Relaxed point defects in W5Si3 (I4/mcm)

Each is one defect in a periodic cell, named by the atoms that it adds and removes. Nearby atoms may have rearranged, and its site needn't be the most stable one. Unless it was free, the lattice is the bulk crystal's, which may come from another functional.

One W vacancy (Si18W29), relaxed in r2SCAN:
47
Lattice="0 9.6176 0 -9.6176 0 0 4.8088 -4.8088 7.411" pbc="T T T"
W -2.15 0.75 0.007
W -4.059 2.659 0.007
W -5.559 6.959 0.007
W -7.468 8.868 0.007
Si -1.547 3.262 0.226
Si -8.071 6.356 0.226
W -4.809 0 1.235
Si 0 0 1.235
Si -4.809 4.809 1.235
Si -8.071 3.262 2.244
Si -1.547 6.356 2.244
Si -6.409 -1.6 2.496
W -2.15 -0.75 2.463
W -7.468 0.75 2.463
Si -3.209 1.6 2.496
W -0.714 2.165 2.496
W -5.559 2.659 2.463
W -2.643 4.095 2.496
W -6.974 5.522 2.496
W -4.059 6.959 2.463
W 0.714 7.452 2.496
W 0 4.809 3.537
Si 0 0 3.711
Si -4.809 4.809 3.711
W -4.809 0 3.781
W -5.562 -2.655 4.933
W -0.754 -2.154 4.948
Si -3.217 -1.592 4.949
W 2.154 -0.754 4.933
W -2.154 0.754 4.933
Si -6.401 1.592 4.949
W 0.754 2.154 4.948
W -4.055 2.655 4.933
Si -1.592 3.217 4.932
W 2.655 4.055 4.948
W -2.655 5.562 4.948
Si 1.592 6.401 4.932
W 0 4.809 6.1
Si 0 0 6.17
Si -4.809 4.809 6.17
W -4.809 0 6.345
Si -1.6 -3.209 7.386
W -4.095 -2.643 7.386
W -2.165 -0.714 7.386
W 2.165 0.714 7.386
W 4.095 2.643 7.386
Si 1.6 3.209 7.386

Cu in place of one W atom (CuSi18W29), relaxed in r2SCAN:
48
Lattice="0 9.6176 0 -9.6176 0 0 4.8088 -4.8088 7.411" pbc="T T T"
W -2.148 0.736 0.001
W -4.073 2.661 0.001
W -5.545 6.956 0.001
W -7.47 8.882 0.001
Si -1.581 3.227 0.106
Si -8.036 6.39 0.106
W -4.809 0 1.235
Si 0 0 1.235
Si -4.809 4.809 1.235
Cu 0 4.809 1.235
Si -8.036 3.227 2.364
Si -1.581 6.39 2.364
W -2.148 -0.736 2.469
W -7.47 0.736 2.469
Si -3.201 1.608 2.475
W -0.718 2.167 2.481
W -5.545 2.661 2.469
W -2.642 4.09 2.481
W -6.975 5.527 2.481
W -4.073 6.956 2.469
W 0.718 7.451 2.481
Si -6.417 8.01 2.475
W -4.809 0 3.726
Si 0 0 3.71
Si -4.809 4.809 3.71
W 0 4.809 3.675
W -5.555 -2.656 4.928
Si -3.205 -1.604 4.923
W 2.152 -0.746 4.928
W -2.152 0.746 4.928
Si -6.413 1.604 4.923
W -4.062 2.656 4.928
Si 1.604 -3.205 4.958
W -0.746 -2.152 4.953
W 0.746 2.152 4.953
Si -1.604 3.205 4.958
W 2.656 4.062 4.953
W -2.656 5.555 4.953
W -4.809 0 6.206
Si 0 0 6.171
Si -4.809 4.809 6.171
W 0 4.809 6.156
Si -1.608 -3.201 7.406
W -4.09 -2.642 7.401
W -2.167 -0.718 7.401
W 2.167 0.718 7.401
W 4.09 2.642 7.401
Si 1.608 3.201 7.406

Cu in place of one Si atom (CuSi17W30), relaxed in r2SCAN:
48
Lattice="0 9.6176 0 -9.6176 0 0 4.8088 -4.8088 7.411" pbc="T T T"
W -2.181 0.716 0.002
Si -6.428 1.626 0.006
W -8.898 2.19 0.001
W -4.082 2.66 0.002
Si -1.618 3.188 0.008
W -6.955 4.089 0.002
W -2.651 5.535 0
Si -7.99 6.436 0.009
W -5.527 6.963 0
W -0.709 7.434 0.001
Si -3.181 7.998 0.011
W -7.425 8.906 0
W -4.805 0.003 1.237
Cu 0.006 0.003 1.237
Si -4.802 4.813 1.237
W 0.006 4.811 1.237
W -2.182 -0.71 2.473
W -7.424 0.716 2.472
Si -3.18 1.625 2.463
W -0.708 2.191 2.473
W -5.527 2.661 2.473
Si -7.99 3.187 2.468
W -2.652 4.088 2.474
W -6.955 5.534 2.473
Si -1.617 6.436 2.464
W -4.081 6.964 2.473
W 0.719 7.433 2.472
Si -6.428 7.998 2.468
Si 0.006 0.004 3.644
W -4.804 0.003 3.707
Si -4.803 4.811 3.725
W 0.005 4.812 3.707
Si 1.62 -3.191 4.943
W -5.532 -2.652 4.948
W -0.722 -2.15 4.936
Si -3.189 -1.612 4.942
W 2.158 -0.725 4.938
W -2.148 0.73 4.937
Si 3.199 1.618 4.944
W 0.733 2.156 4.938
W -4.076 2.657 4.948
Si -1.61 3.197 4.942
W 2.66 4.084 4.949
W -2.649 5.541 4.947
W -4.804 0.003 6.178
Si 0.005 0.003 6.16
Si -4.802 4.812 6.241
W 0.005 4.812 6.178
